Relaxed surfaces of Bi2S6O21 (P-1)

Miller indices refer to the conventional cell with roughly a = 6.6 Å, b = 10.2 Å, c = 11.5 Å, alpha = 91.0°, beta = 96.8°, gamma = 94.7°. A slab's termination, or an adsorbate's site, needn't be the most stable one. Unless it was free, the lattice is the bulk crystal's, which may come from another functional.

A (001) slab (4 Bi, 42 O and 12 S atoms), relaxed in r2SCAN+rVV10:
58
Lattice="6.54 0 0 -0.7805 10.1553 0 0 0 27.0746" pbc="T T F"
O 3.275 2.653 7.335
O 3.354 8.228 7.255
S 3.205 8.096 8.649
S 3.306 2.912 8.72
O 4.7 3.875 8.889
O 1.795 8.932 8.957
O 2.952 6.73 9.131
O 2.249 3.788 9.235
O 4.201 8.783 9.482
O 3.553 1.774 9.608
O -0.233 5.121 10.138
O 0.066 9.942 10.216
S 5.309 4.082 10.338
S 1.19 9.065 10.439
O 5.888 2.813 10.743
Bi 2.04 5.471 10.908
O 0.843 7.727 10.876
Bi 5.126 0.467 10.985
O 4.217 4.505 11.212
O 2.228 9.673 11.277
O 3.496 7.154 11.919
O 1.752 3.296 12.027
O 0.664 1.22 12.705
O 4.772 9.052 12.707
O 4.085 1.64 12.767
O 5.628 6.761 12.845
S 4.335 7.68 12.962
S 1.083 2.546 13.07
O 1.238 5.823 13.237
O 0.121 3.313 13.837
S 0.277 6.59 14.004
S 3.564 1.455 14.112
O 2.272 2.374 14.23
O 3.815 7.495 14.307
O 3.128 0.084 14.367
O 0.695 7.916 14.369
O -0.392 5.84 15.047
O 4.404 1.981 15.156
O 4.891 9.618 15.798
O 3.682 4.631 15.863
Bi 2.774 8.669 16.089
O 0.517 1.408 16.199
Bi 5.859 3.664 16.167
O 2.011 6.323 16.331
S 0.17 0.07 16.636
S 2.59 5.053 16.737
O 1.593 4.015 16.937
O 0.513 9.349 16.858
O 4.346 7.361 17.466
O 3.699 0.352 17.592
O 5.65 5.347 17.84
O 4.947 2.406 17.944
O 6.105 0.203 18.118
O 3.199 5.261 18.186
S 4.695 1.04 18.425
S 4.594 6.223 18.354
O 4.625 6.483 19.739
O 4.546 0.907 19.82
